Relaxed crystal structures

Ta3PoI7 (P3m1), relaxed in r2SCAN+rVV10:
{"group": "P3m1", "cell": {"a": 7.633, "c": 7.113}, "sites": [["Ta", "3d", 0.1303, 0.8697, 0], ["Po", "1a", 0, 0, 0.3099], ["I", "1b", "1/3", "2/3", 0.7927], ["I", "3d", 0.5012, 0.4988, 0.2142], ["I", "3d", 0.8306, 0.1694, 0.7406]]}

PoI4 (C2/c), relaxed in r2SCAN+rVV10:
{"group": "C2/c", "cell": {"a": 13.625, "b": 8.532, "c": 7.381, "beta": 90}, "sites": [["Po", "4e", 0, 0.1596, 0.25], ["I", "8f", 0.1301, 0.125, 0.9179], ["I", "8f", 0.8705, 0.3818, 0.0888]]}

TiPoI8 (C2), relaxed in r2SCAN+rVV10:
{"group": "C2", "cell": {"a": 13.354, "b": 8.355, "c": 7.192, "beta": 90.43}, "sites": [["Po", "2a", 0, 0.17, 0], ["Ti", "2b", 0, 0.8473, 0.5], ["I", "4c", 0.1227, 0.1203, 0.6524], ["I", "4c", 0.1232, 0.8873, 0.1966], ["I", "4c", 0.8638, 0.3984, 0.8449], ["I", "4c", 0.1202, 0.6461, 0.6557]]}

PtPoI8 (C2), relaxed in r2SCAN+rVV10:
{"group": "C2", "cell": {"a": 13.205, "b": 8.211, "c": 7.215, "beta": 89.17}, "sites": [["Po", "2a", 0, 0.165, 0], ["Pt", "2b", 0, 0.8821, 0.5], ["I", "4c", 0.1221, 0.1212, 0.643], ["I", "4c", 0.1248, 0.8795, 0.2026], ["I", "4c", 0.856, 0.3942, 0.866], ["I", "4c", 0.1133, 0.6518, 0.6505]]}

Ta3PoI5 (P-1), relaxed in r2SCAN+rVV10:
{"group": "P-1", "cell": {"a": 8.594, "b": 9.14, "c": 8.973, "alpha": 107.85, "beta": 106.03, "gamma": 107.43}, "sites": [["Ta", "2i", 0.2648, 0.0813, 0.0281], ["Ta", "2i", 0.0157, 0.2313, 0.0761], ["Ta", "2i", 0.0798, 0.0289, 0.2459], ["Po", "2i", 0.3151, 0.7725, 0.9252], ["I", "2i", 0.9218, 0.2865, 0.7738], ["I", "2i", 0.7663, 0.924, 0.3004], ["I", "2i", 0.3693, 0.4393, 0.1446], ["I", "2i", 0.1371, 0.363, 0.4385], ["I", "2i", 0.4505, 0.1519, 0.3755]]}

Co2PoI5 (P1), relaxed in r2SCAN+rVV10:
{"group": "P1", "cell": {"a": 6.645, "b": 6.765, "c": 12.035, "alpha": 76.66, "beta": 98.23, "gamma": 72.99}, "sites": [["Co", "1a", 0, 0, 0], ["Co", "1a", 0.2037, 0.8517, 0.3372], ["Co", "1a", 0.294, 0.2518, 0.4939], ["Co", "1a", 0.431, 0.0862, 0.8309], ["Po", "1a", 0.2847, 0.6776, 0.1671], ["Po", "1a", 0.0026, 0.5716, 0.3276], ["I", "1a", 0.8893, 0.143, 0.1714], ["I", "1a", 0.0476, 0.0167, 0.4921], ["I", "1a", 0.4578, 0.0756, 0.3425], ["I", "1a", 0.5109, 0.5184, 0.4822], ["I", "1a", 0.5883, 0.9472, 0.6681], ["I", "1a", 0.1355, 0.3909, 0.6587], ["I", "1a", 0.252, 0.228, 0.9869], ["I", "1a", 0.1871, 0.8466, 0.8475], ["I", "1a", 0.74, 0.7842, 0.9905], ["I", "1a", 0.6801, 0.317, 0.8413]]}

Ir2PoI5 (P1), no spin, relaxed in r2SCAN+rVV10:
{"group": "P1", "cell": {"a": 6.754, "b": 6.957, "c": 12.406, "alpha": 76.2, "beta": 97.84, "gamma": 72.79}, "sites": [["Ir", "1a", 0, 0, 0], ["Ir", "1a", 0.2031, 0.8538, 0.3335], ["Ir", "1a", 0.2921, 0.2608, 0.4902], ["Ir", "1a", 0.4268, 0.0928, 0.8284], ["Po", "1a", 0.2882, 0.6735, 0.1656], ["Po", "1a", -0.0003, 0.5737, 0.32], ["I", "1a", 0.8828, 0.1479, 0.1695], ["I", "1a", 0.0499, 0.0197, 0.4927], ["I", "1a", 0.4606, 0.0837, 0.3405], ["I", "1a", 0.5137, 0.5251, 0.4815], ["I", "1a", 0.5909, 0.9503, 0.6671], ["I", "1a", 0.1339, 0.3985, 0.6562], ["I", "1a", 0.2503, 0.2341, 0.9859], ["I", "1a", 0.1779, 0.8555, 0.8419], ["I", "1a", 0.7318, 0.7881, 0.9912], ["I", "1a", 0.6801, 0.3237, 0.8363]]}

PoI2 (C2/m), relaxed in r2SCAN+rVV10:
{"group": "C2/m", "cell": {"a": 7.794, "b": 4.246, "c": 8.046, "beta": 110.25}, "sites": [["Po", "2a", 0, 0, 0], ["I", "4i", 0.5982, 0, 0.2889]]}

RhI3 (C2/m), no spin, relaxed in r2SCAN+rVV10:
{"group": "C2/m", "cell": {"a": 6.799, "b": 11.774, "c": 6.837, "beta": 107.88}, "sites": [["Rh", "4g", 0, 0.1666, 0], ["I", "4i", 0.2187, 0, 0.2339], ["I", "8j", 0.2529, 0.1762, 0.7691]]}
